Relaxed structures from a DFT study of these cases:
- an O vacancy near the interface of amorphous HfO2 on amorphous InGaZn4O7
- an O vacancy with added F near the interface of amorphous HfO2 on amorphous InGaZn4O7

They can include metastable forms and reference structures, such as a clean host or a free molecule. Learned potentials proposed many of the starting structures, and made any amorphous part.

A periodic cell (FGa11Hf40In11O156Zn44, charge +1), relaxed in r2SCAN:
263
Lattice="11 0 0 0 11 0 0 0 26.5684" pbc="T T T"
O 4.402 8.616 0.123
O 2.965 6.468 0.648
O 10.954 7.117 0.553
In 1.475 2.516 0.857
O 6.781 8.969 0.907
O 9.718 9.494 0.879
Zn 7.338 7.106 1.107
Zn 0.149 10.789 1.052
O 6.176 5.546 1.317
Zn 5.896 1.797 1.44
Zn 2.864 8.365 1.421
O 1.875 9.972 1.417
O 1.296 4.48 1.478
O 5.178 10.977 1.526
In 7.988 10.513 1.584
O 10.854 1.569 2.028
Zn 4.418 5.993 1.962
Zn 3.328 0.052 2.142
Zn 10.158 7.915 2.179
O 7.788 1.439 2.315
O 2.62 1.845 2.484
Zn 5.542 9.137 2.489
O 5.384 3.244 2.593
O 8.895 4.116 2.671
Zn 6.92 4.356 2.693
Ga 9.292 2.351 2.776
O 8.415 7.243 2.785
O 4.241 7.797 2.85
Zn 1.458 5.165 3.231
O 3.439 5.417 3.614
O 7.044 9.944 3.582
Zn 0.975 1.821 3.721
In 3.72 3.204 3.748
O 0.097 6.491 3.654
O 10.247 9.158 3.916
O 3.977 10.558 4.002
In 9.039 5.69 4.12
Zn 5.776 0.217 4.377
O 1.704 3.51 4.446
Zn 8.193 8.654 4.436
O 9.937 1.856 4.518
O 7.087 4.851 4.626
Ga 3.634 7.06 4.559
O 2.181 8.329 4.56
Zn 10.109 10.92 4.724
Ga 0.393 7.937 4.769
O 5.01 2.036 5.039
O 1.254 0.277 5.09
Ga 2.722 10.011 5.159
Zn 6.349 3.337 5.464
O 8.261 7.175 5.673
O 5.037 7.359 5.704
Zn 1.025 4.658 5.927
O 10.03 4.931 5.864
Zn 9.534 3.041 6.102
Zn 6.516 6.118 6.078
O 8.887 10.377 6.132
O 2.334 6.056 6.308
O 5.992 10.823 6.387
Ga 1.16 1.32 6.643
O 0.074 7.913 6.574
Zn 5.349 8.965 6.729
Zn 4.652 1.272 6.77
O 7.746 2.386 6.753
O 0.429 2.958 6.928
O 5.342 4.481 6.88
O 3.275 9.473 6.873
Ga 7.669 0.469 6.955
In 9.465 6.542 7.319
O 2.83 1.113 7.409
Zn 10.184 9.528 7.377
Zn 3.697 5.273 7.46
Zn 1.95 7.609 7.571
O 0.106 0.25 7.721
O 7.645 5.459 7.955
O 6.345 8.311 8.323
In 6.578 3.595 8.4
Ga 2.636 10.42 8.449
O 5.208 1.983 8.519
Zn 0.621 3.853 8.707
O 10.706 5.559 8.728
O 7.665 0.227 8.779
O 9.404 8.356 8.771
O 2.586 4.102 8.885
O 3.49 6.866 8.857
O 1.45 9.041 8.861
Zn 3.289 2.309 9.19
Zn 4.632 8.338 9.422
Ga 0.208 0.886 9.451
Zn 5.744 0.486 9.601
In 6.738 6.399 9.554
O 4.188 10.231 9.554
O 2.015 0.727 9.838
O 10.66 2.566 9.809
In 7.704 9.294 9.794
O 5.331 4.848 10.027
O 7.344 3.068 10.415
In 3.257 5.456 10.424
In 10.944 8.925 10.355
O 10.056 10.872 10.419
Zn 8.24 1.311 10.476
Ga 10.29 5.893 10.461
O 6.075 7.911 10.808
O 8.431 6.091 10.859
O 4.006 2.07 11.059
O 0.534 7.08 11.12
O 6.85 10.963 11.154
Zn 5.535 3.327 11.343
O 8.91 8.836 11.509
In 3.305 10.937 11.5
Zn 8.405 4.235 11.598
O 10.404 4.513 11.711
Zn 10.779 2.592 11.755
O 1.546 9.759 11.925
O 2.23 4.561 12.085
O 3.706 6.717 12.138
Zn 2.122 7.937 12.207
Zn 2.668 2.677 12.317
Zn 9.304 10.599 12.271
O 9.071 1.603 12.372
O 4.492 9.454 12.393
Zn 8.313 7.323 12.534
Ga 5.176 7.785 12.469
O 1.036 1.738 12.938
Zn 6.08 10.601 12.889
Zn 0.511 5.466 13.069
O 5.158 3.935 13.191
O 4.358 0.733 13.4
O 6.543 7 13.426
O 8.186 4.156 13.537
Zn 3.471 5.107 13.57
Zn 1.003 10.774 13.678
O 1.402 7.114 13.802
O 9.582 6.654 13.871
O 10.162 9.956 13.884
Ga 8.568 2.424 13.982
Zn 6.469 5.059 14.011
F 6.757 1.807 14.072
O 2.954 2.961 14.327
O 7.083 9.665 14.271
Zn 10.757 8.12 14.354
O 10.879 4.211 14.599
Hf 4.798 2.288 14.749
Zn 4.091 10.227 14.725
O 4.509 8.224 14.797
O 2.201 9.682 14.862
Hf 1.08 2.618 14.988
O 9.516 1.585 15.272
Hf 9.28 5.275 15.357
O 3.095 5.692 15.396
Hf 8.724 10.31 15.383
Hf 2.585 7.674 15.459
Hf 6.479 7.855 15.534
O 1.048 0.78 15.557
O 7.27 5.902 15.619
O 4.745 0.766 16.1
O 5.104 3.82 16.051
O 8.462 8.362 16.075
O 8.201 3.732 16.199
O 0.655 7.953 16.185
O 7.539 0.545 16.471
O 10.242 10.003 16.635
O 1.833 3.294 16.749
Hf 1.321 10.262 16.885
O 5.391 6.62 17.014
O 5.903 9.155 17.012
O 9.815 6.04 17.117
Hf 3.369 4.646 17.151
O 2.915 8.82 17.201
Hf 8.736 2.074 17.304
Hf 6.619 4.756 17.403
Hf 10.099 8.043 17.492
Hf 5.878 0.124 17.68
O 1.958 0.705 18.072
O 10.26 3.533 18.088
Hf 4.491 7.978 18.196
O 10.21 1.042 18.299
O 2.954 6.278 18.262
O 7.277 2.973 18.377
Hf 0.928 2.315 18.514
O 4.896 4.32 18.503
O 7.702 5.872 18.747
O 0.328 9.399 18.674
O 7.584 0.429 18.933
O 8.726 8.715 18.896
O 4.772 9.924 18.976
O 5.122 1.53 19.211
O 2.341 3.843 19.15
Hf 9.586 5.139 19.201
O 0.254 6.833 19.28
Hf 9.395 10.628 19.585
O 5.635 7.445 19.832
Hf 4.205 3.26 20.091
Hf 1.835 5.698 20.075
Hf 7.668 7.709 20.291
Hf 7.239 2.046 20.364
O 8.675 3.686 20.427
Hf 1.097 8.815 20.404
O 0.678 2.022 20.514
Hf 4.379 0.008 20.567
O 2.762 7.583 20.595
O 2.417 10.343 20.578
O 10.982 4.687 20.731
O 9.022 1.163 20.848
O 8.999 6.436 20.941
O 5.901 3.464 21.112
O 10.903 10.382 21.069
O 3.359 1.703 21.194
O 3.547 4.994 21.184
O 8.373 9.546 21.271
O 6.202 0.528 21.406
Hf 10.07 2.771 21.568
Hf 4.698 7.411 21.678
Hf 1.608 0.746 21.871
O 4.719 9.476 21.896
O 10.971 8.011 22.059
O 6.723 8.011 22.153
O 1.406 5.96 22.31
Hf 10.214 5.922 22.49
O 5.741 5.912 22.631
O 7.813 2.539 22.662
Hf 6.609 10.059 22.72
O 10.851 1.173 22.95
O 1.715 3.239 22.942
Hf 9.904 9.89 22.862
Hf 6.538 4.097 22.991
O 1.647 9.738 23.022
Hf 2.932 4.673 23.135
O 10.297 3.968 23.206
O 8.271 5.503 23.441
O 3.571 7.316 23.363
Hf 1.542 7.723 23.476
O 4.617 3.502 23.636
O 8.296 10.905 23.558
O 2.376 1 23.808
O 8.848 8.281 23.778
Hf 7.115 7.098 24.097
O 5.73 0.605 24.221
Hf 0.536 2.475 24.508
O 10.953 6.731 24.473
O 6.066 8.906 24.499
Hf 7.752 1.521 24.655
O 2.45 5.69 24.843
O 10.786 9.69 24.751
Hf 4.069 1.9 24.862
Zn 9.14 4.157 24.908
O 7.19 3.593 24.978
Hf 1.855 10.436 25.037
O 9.543 2.107 25.103
O 5.608 6.117 25.246
O 2.143 8.411 25.301
Hf 3.918 7.159 25.467
O 2.4 2.932 25.592
O 10.982 4.119 25.742
Hf 9.853 8.11 25.651
O 3.678 0.043 25.78
O 8.19 7.014 25.91
O 0.816 0.898 26.058
Hf 5.568 10.19 26.062
O 7.293 0.39 26.311
Zn 5.917 4.407 26.272
O 5.124 2.609 26.385
Hf 1.099 5.646 26.41

A periodic cell (FGa11Hf40In11O156Zn44, net moment 1 μB), relaxed in r2SCAN:
263
Lattice="11 0 0 0 11 0 0 0 26.5684" pbc="T T T"
O 4.394 8.607 0.115
O 10.944 7.109 0.549
O 2.958 6.457 0.646
In 1.472 2.516 0.854
O 6.766 8.965 0.915
O 9.711 9.489 0.872
Zn 7.337 7.108 1.117
Zn 0.136 10.791 1.057
O 6.173 5.55 1.308
O 1.882 9.974 1.348
Zn 5.892 1.794 1.445
Zn 2.87 8.361 1.441
O 1.283 4.478 1.473
O 5.174 10.975 1.516
In 7.984 10.505 1.593
O 10.85 1.57 2.017
Zn 4.422 5.996 1.973
Zn 3.321 0.052 2.13
Zn 10.158 7.915 2.182
O 7.787 1.443 2.3
O 2.62 1.845 2.475
Zn 5.534 9.133 2.517
O 5.375 3.257 2.563
O 8.893 4.124 2.661
Zn 6.916 4.361 2.692
Ga 9.289 2.36 2.77
O 8.413 7.253 2.781
O 4.226 7.793 2.858
Zn 1.456 5.171 3.224
O 3.439 5.413 3.603
O 0.1 6.508 3.637
O 7.042 9.952 3.578
Zn 0.973 1.832 3.717
In 3.724 3.209 3.744
O 10.256 9.172 3.898
O 3.982 10.564 3.984
In 9.037 5.704 4.117
Zn 5.78 0.235 4.372
O 1.702 3.52 4.433
O 9.946 1.87 4.506
O 2.182 8.349 4.545
Zn 8.203 8.688 4.462
O 7.085 4.874 4.613
Ga 3.606 7.035 4.6
Zn 10.13 10.934 4.713
Ga 0.397 7.951 4.759
O 5.026 2.052 5.018
O 1.263 0.287 5.081
Ga 2.734 10.021 5.155
Zn 6.365 3.355 5.469
O 8.27 7.191 5.67
O 5.05 7.381 5.688
Zn 1.047 4.681 5.915
O 10.049 4.955 5.856
Zn 9.557 3.061 6.096
Zn 6.521 6.137 6.083
O 8.887 10.368 6.097
O 2.384 6.091 6.247
O 6 10.837 6.376
Ga 1.175 1.339 6.633
O 0.093 7.925 6.568
O 7.766 2.406 6.724
Zn 5.362 8.976 6.727
Zn 4.665 1.301 6.754
Ga 7.685 0.49 6.921
O 0.451 2.984 6.921
O 5.354 4.505 6.871
O 3.285 9.477 6.872
In 9.47 6.558 7.319
O 2.845 1.119 7.396
Zn 10.201 9.549 7.353
Zn 3.705 5.285 7.465
Zn 1.986 7.65 7.541
O 0.092 0.286 7.702
O 7.644 5.509 7.969
O 6.346 8.335 8.34
In 6.605 3.63 8.392
O 5.221 2.019 8.49
Ga 2.662 10.446 8.453
O 7.697 0.26 8.745
Zn 0.624 3.871 8.706
O 10.703 5.573 8.737
O 3.478 6.881 8.845
O 9.422 8.387 8.761
O 1.464 9.074 8.843
O 2.588 4.131 8.867
Zn 3.305 2.345 9.181
Ga 0.231 0.913 9.434
Zn 4.626 8.343 9.423
Zn 5.751 0.523 9.563
In 6.725 6.437 9.589
O 4.201 10.244 9.58
O 2.031 0.757 9.83
O 10.647 2.582 9.81
In 7.719 9.328 9.76
O 5.331 4.88 10.047
In 10.954 8.94 10.311
Zn 8.294 1.353 10.422
O 7.363 3.094 10.411
In 3.264 5.474 10.432
O 10.092 10.887 10.41
Ga 10.279 5.907 10.465
O 8.426 6.119 10.879
O 6.023 7.962 10.851
O 4.038 2.1 11.028
O 6.883 0.021 11.089
O 0.509 7.111 11.12
Zn 5.548 3.34 11.329
O 8.881 8.886 11.52
In 3.342 10.97 11.506
Zn 8.4 4.255 11.608
O 10.399 4.533 11.723
Zn 10.791 2.616 11.756
O 1.594 9.777 11.932
O 2.248 4.561 12.086
O 3.681 6.788 12.153
Zn 2.059 7.929 12.196
Zn 9.418 10.623 12.267
O 9.079 1.598 12.359
Zn 2.715 2.65 12.368
Zn 8.308 7.354 12.535
Ga 5.143 7.841 12.54
O 4.65 9.621 12.559
Zn 6.422 10.441 12.794
O 1.02 1.782 12.971
Zn 0.533 5.44 13.073
O 5.152 3.922 13.199
O 3.899 0.909 13.425
O 6.545 7.006 13.431
O 8.164 4.125 13.55
Zn 3.449 5.11 13.598
Zn 1.058 10.808 13.682
O 1.388 7.095 13.808
O 9.55 6.657 13.887
O 10.204 9.956 13.901
F 6.678 1.711 13.979
Ga 8.51 2.377 13.957
Zn 6.457 5.071 13.984
O 7.143 9.613 14.311
O 2.909 3.138 14.399
Zn 10.751 8.104 14.357
O 10.868 4.223 14.615
Zn 4.104 10.239 14.583
Hf 4.734 2.284 14.711
O 4.528 8.191 14.772
O 2.215 9.687 14.87
Hf 1.069 2.641 14.997
O 9.468 1.559 15.258
Hf 9.261 5.267 15.356
O 3.102 5.722 15.436
Hf 2.592 7.691 15.446
Hf 8.768 10.302 15.407
O 1.044 0.796 15.58
O 7.25 5.877 15.621
Hf 6.495 7.833 15.553
O 4.779 0.723 16.03
O 5.067 3.783 16.068
O 8.481 8.341 16.106
O 8.186 3.719 16.209
O 0.659 7.946 16.185
O 7.543 0.512 16.483
O 10.261 9.992 16.663
O 1.797 3.298 16.791
Hf 1.337 10.257 16.884
O 5.394 6.603 17.029
O 5.905 9.13 17.023
O 9.811 6.018 17.12
Hf 3.353 4.63 17.151
O 2.917 8.792 17.202
Hf 8.723 2.064 17.301
Hf 6.599 4.73 17.4
Hf 10.124 8.014 17.508
Hf 5.863 0.102 17.659
O 1.961 0.694 18.088
O 10.239 3.511 18.093
Hf 4.484 7.953 18.204
O 10.195 1.026 18.304
O 2.96 6.253 18.301
O 7.255 2.939 18.374
Hf 0.914 2.299 18.522
O 4.882 4.306 18.513
O 7.69 5.841 18.743
O 0.357 9.374 18.678
O 7.56 0.393 18.943
O 8.744 8.692 18.91
O 4.751 9.911 18.968
O 5.103 1.513 19.204
O 2.325 3.821 19.182
Hf 9.574 5.123 19.199
O 0.238 6.805 19.271
Hf 9.38 10.614 19.587
O 5.633 7.436 19.84
Hf 4.194 3.246 20.095
Hf 1.828 5.681 20.084
Hf 7.665 7.702 20.3
Hf 7.224 2.026 20.358
O 8.659 3.666 20.423
Hf 1.097 8.811 20.418
O 0.659 2.007 20.524
O 2.751 7.572 20.614
O 2.41 10.336 20.592
Hf 4.371 10.995 20.563
O 10.963 4.674 20.739
O 9.005 1.146 20.849
O 8.983 6.418 20.944
O 5.893 3.444 21.116
O 10.89 10.37 21.071
O 3.353 1.687 21.202
O 3.544 4.983 21.195
O 8.359 9.534 21.276
O 6.188 0.518 21.409
Hf 10.047 2.758 21.574
Hf 4.692 7.395 21.683
Hf 1.599 0.741 21.881
O 4.716 9.461 21.893
O 10.963 7.992 22.059
O 6.716 7.999 22.161
O 1.399 5.939 22.315
Hf 10.205 5.909 22.492
O 5.741 5.896 22.627
O 7.816 2.531 22.665
Hf 6.602 10.048 22.722
O 1.707 3.213 22.936
Hf 9.902 9.879 22.869
O 10.837 1.158 22.956
Hf 6.533 4.083 22.992
O 1.628 9.723 23.029
Hf 2.92 4.649 23.139
O 10.29 3.954 23.209
O 8.267 5.493 23.446
O 3.571 7.309 23.369
Hf 1.539 7.706 23.476
O 4.611 3.488 23.632
O 8.291 10.897 23.556
O 2.364 0.981 23.817
O 8.844 8.271 23.778
Hf 7.109 7.088 24.102
O 5.729 0.596 24.217
Hf 0.527 2.458 24.511
O 10.945 6.721 24.472
O 6.07 8.899 24.501
Hf 7.745 1.508 24.66
O 2.441 5.677 24.839
O 10.774 9.687 24.76
Hf 4.066 1.885 24.86
Zn 9.135 4.145 24.912
O 7.185 3.583 24.979
O 9.536 2.097 25.109
Hf 1.848 10.419 25.058
O 5.6 6.103 25.239
O 2.129 8.39 25.302
Hf 3.909 7.144 25.473
O 2.398 2.924 25.584
O 10.98 4.108 25.739
Hf 9.845 8.104 25.655
O 3.679 0.031 25.774
O 8.18 7.012 25.912
O 0.808 0.895 26.054
Hf 5.567 10.178 26.07
O 7.298 0.371 26.307
Zn 5.912 4.397 26.28
O 5.124 2.593 26.374
Hf 1.092 5.643 26.409

A periodic cell (FGa11Hf40In11O156Zn44, charge +1), relaxed in r2SCAN:
263
Lattice="11 0 0 0 11 0 0 0 26.5684" pbc="T T T"
O 4.39 8.585 0.114
O 10.941 7.102 0.546
O 2.945 6.446 0.653
In 1.488 2.494 0.843
O 6.759 8.943 0.921
O 9.714 9.477 0.876
Zn 7.336 7.086 1.113
Zn 0.146 10.772 1.053
O 6.172 5.525 1.316
Zn 2.864 8.345 1.444
O 1.872 9.95 1.415
Zn 5.883 1.77 1.452
O 1.273 4.453 1.476
O 5.166 10.952 1.517
In 7.976 10.487 1.58
O 10.862 1.555 2.02
Zn 4.42 5.986 1.974
Zn 3.321 0.031 2.152
Zn 10.159 7.903 2.183
O 7.799 1.424 2.276
O 2.625 1.832 2.476
Zn 5.529 9.116 2.512
O 5.389 3.223 2.593
O 8.892 4.103 2.672
Zn 6.917 4.342 2.703
Ga 9.295 2.338 2.761
O 8.416 7.23 2.786
O 4.223 7.776 2.871
Zn 1.458 5.141 3.231
O 3.441 5.387 3.603
O 7.035 9.935 3.585
Zn 0.977 1.808 3.719
O 0.102 6.481 3.66
In 3.728 3.182 3.755
O 10.247 9.143 3.924
O 3.964 10.556 4.015
In 9.041 5.678 4.123
Zn 5.764 0.183 4.417
O 1.708 3.488 4.45
Zn 8.19 8.649 4.439
O 9.939 1.85 4.505
O 7.088 4.852 4.631
Ga 3.596 7.013 4.605
O 2.175 8.333 4.567
Zn 10.118 10.916 4.71
Ga 0.394 7.924 4.784
O 5.026 2.028 5.047
O 1.251 0.273 5.102
Ga 2.718 10.005 5.181
Zn 6.364 3.333 5.486
O 8.272 7.171 5.678
O 5.026 7.349 5.72
Zn 1.036 4.641 5.93
O 10.039 4.918 5.869
Zn 9.545 3.024 6.103
Zn 6.516 6.12 6.091
O 8.877 10.386 6.108
O 2.357 6.063 6.217
O 5.968 10.797 6.417
O 0.093 7.919 6.601
Ga 1.175 1.305 6.665
Zn 4.669 1.293 6.791
O 7.753 2.386 6.753
Zn 5.293 8.921 6.832
Ga 7.652 0.466 6.945
O 5.357 4.466 6.89
O 3.233 9.453 6.911
O 0.434 2.943 6.952
In 9.463 6.527 7.321
Zn 10.151 9.536 7.348
O 2.851 1.098 7.415
Zn 3.722 5.311 7.409
Zn 2.006 7.662 7.551
O 0.131 0.221 7.746
O 7.627 5.505 7.99
In 6.599 3.633 8.442
O 6.263 8.312 8.427
O 5.226 2.012 8.536
Ga 2.657 10.436 8.51
Zn 0.599 3.834 8.746
O 10.679 5.544 8.741
O 3.521 6.864 8.723
O 7.676 0.226 8.758
O 9.364 8.371 8.755
O 2.561 4.129 8.899
O 1.495 9.038 8.958
Zn 3.312 2.361 9.21
Ga 0.235 0.889 9.47
Zn 5.769 0.505 9.601
In 6.734 6.469 9.614
O 4.198 10.247 9.641
Zn 4.557 8.303 9.673
O 2.038 0.794 9.841
O 10.585 2.538 9.839
In 7.687 9.326 9.833
O 5.376 4.886 10.064
In 10.865 8.897 10.286
In 3.313 5.534 10.367
O 10.052 10.891 10.425
Zn 8.346 1.323 10.456
O 7.395 3.057 10.457
Ga 10.246 5.874 10.469
O 8.411 6.045 10.902
O 6.243 8.033 10.952
O 6.945 0.034 11.118
O 4.03 2.156 11.077
O 0.477 7.085 11.133
Zn 5.58 3.347 11.379
O 3.732 7.335 11.517
O 8.964 8.833 11.538
In 3.345 0.057 11.554
Zn 8.437 4.204 11.699
O 10.461 4.511 11.71
Zn 10.712 2.58 11.806
O 1.556 9.964 11.998
O 2.491 4.748 12.135
Zn 2.06 8.119 12.057
Zn 9.479 10.556 12.315
Zn 2.707 2.745 12.412
Zn 8.264 7.313 12.545
O 9.139 1.474 12.595
Ga 5.152 7.961 12.582
O 4.732 9.777 12.594
Zn 0.728 5.545 12.907
Zn 6.489 10.592 12.883
O 1.023 1.918 13.007
O 5.19 3.945 13.242
O 6.48 6.947 13.424
O 3.756 0.965 13.502
O 8.197 3.966 13.607
F 6.524 1.652 13.707
O 1.544 7.255 13.685
Zn 3.483 5.012 13.824
Zn 1.103 10.897 13.751
O 9.467 6.557 13.896
Zn 6.548 5.027 14.026
O 10.241 9.817 13.954
Ga 8.528 2.207 14.214
Zn 10.764 7.896 14.293
O 7.129 9.512 14.311
O 2.931 3.194 14.434
O 0.298 4.664 14.564
O 4.506 8.165 14.639
Zn 4.13 10.275 14.574
Hf 4.745 2.321 14.693
Hf 0.983 2.778 15.02
O 2.249 9.803 14.979
Hf 9.368 4.996 15.294
O 9.935 2.796 15.423
Hf 2.582 7.757 15.406
Hf 8.826 10.037 15.361
O 3.1 5.798 15.529
Hf 6.492 7.756 15.532
O 0.847 0.842 15.568
O 8.21 0.952 15.616
O 7.286 5.858 15.626
O 4.973 0.715 15.977
O 5.003 3.788 16.111
O 0.629 7.893 16.119
O 8.435 8.216 16.166
O 7.931 3.696 16.261
O 1.787 3.331 16.826
O 10.195 9.9 16.771
Hf 1.281 10.314 16.885
O 5.371 6.597 17.014
O 5.878 9.13 16.981
O 9.778 5.873 17.077
Hf 3.347 4.649 17.196
O 2.89 8.776 17.207
Hf 8.802 2.152 17.324
Hf 6.596 4.769 17.409
Hf 10.163 7.852 17.504
Hf 5.787 0.048 17.679
O 2.075 0.708 18.036
O 10.368 0.972 18.181
O 10.206 3.461 18.233
Hf 4.445 7.928 18.195
O 7.725 0.343 18.256
O 2.987 6.269 18.395
Hf 0.964 2.283 18.496
O 7.342 2.982 18.474
O 4.889 4.302 18.546
O 0.416 9.296 18.688
O 7.68 5.915 18.778
O 8.797 8.641 18.893
O 4.705 9.924 18.96
O 5.197 1.51 19.224
O 2.327 3.84 19.207
Hf 9.544 5.13 19.228
O 0.173 6.677 19.18
Hf 9.469 10.568 19.394
O 5.6 7.463 19.838
Hf 4.175 3.292 20.121
Hf 1.794 5.681 20.115
Hf 7.667 7.684 20.262
Hf 7.187 2.123 20.372
O 8.977 1.198 20.535
O 0.675 2.018 20.5
Hf 1.14 8.883 20.469
Hf 4.396 0.013 20.582
O 8.595 3.77 20.564
O 2.424 10.399 20.594
O 2.709 7.572 20.688
O 10.945 4.658 20.768
O 8.989 6.44 20.971
O 10.852 10.403 21.006
O 3.392 1.704 21.206
O 5.868 3.475 21.156
O 3.537 4.984 21.224
O 8.353 9.55 21.215
O 6.272 0.469 21.316
Hf 10.031 2.747 21.53
Hf 4.702 7.385 21.694
Hf 1.601 0.798 21.875
O 4.723 9.47 21.891
O 10.968 7.977 22.03
O 6.725 7.986 22.142
O 1.384 5.902 22.336
Hf 10.186 5.879 22.507
O 7.798 2.475 22.634
O 5.761 5.893 22.642
Hf 6.645 10.018 22.673
Hf 9.914 9.848 22.817
O 10.807 1.156 22.912
O 1.699 3.162 22.903
Hf 6.553 4.08 23.015
O 1.579 9.715 22.969
O 10.278 3.907 23.203
Hf 2.9 4.611 23.161
O 3.574 7.292 23.375
O 8.269 5.463 23.482
Hf 1.539 7.685 23.452
O 8.31 10.873 23.527
O 4.61 3.49 23.648
O 8.853 8.246 23.747
O 2.371 0.961 23.8
Hf 7.11 7.086 24.099
O 5.726 0.606 24.189
Hf 0.496 2.447 24.5
O 10.948 6.715 24.466
O 6.085 8.896 24.484
Hf 7.741 1.466 24.643
O 10.768 9.684 24.736
O 2.432 5.66 24.848
Hf 4.074 1.867 24.859
Zn 9.126 4.117 24.923
O 7.179 3.538 24.981
Hf 1.835 10.41 25.017
O 9.529 2.068 25.111
O 5.602 6.092 25.249
O 2.134 8.392 25.271
Hf 3.901 7.121 25.473
O 2.38 2.915 25.554
Hf 9.851 8.101 25.639
O 10.967 4.097 25.732
O 3.671 0.008 25.76
O 8.18 7.024 25.908
O 0.813 0.873 26.048
Hf 5.556 10.152 26.058
O 7.287 0.336 26.287
Zn 5.903 4.378 26.278
O 5.1 2.582 26.393
Hf 1.081 5.625 26.417
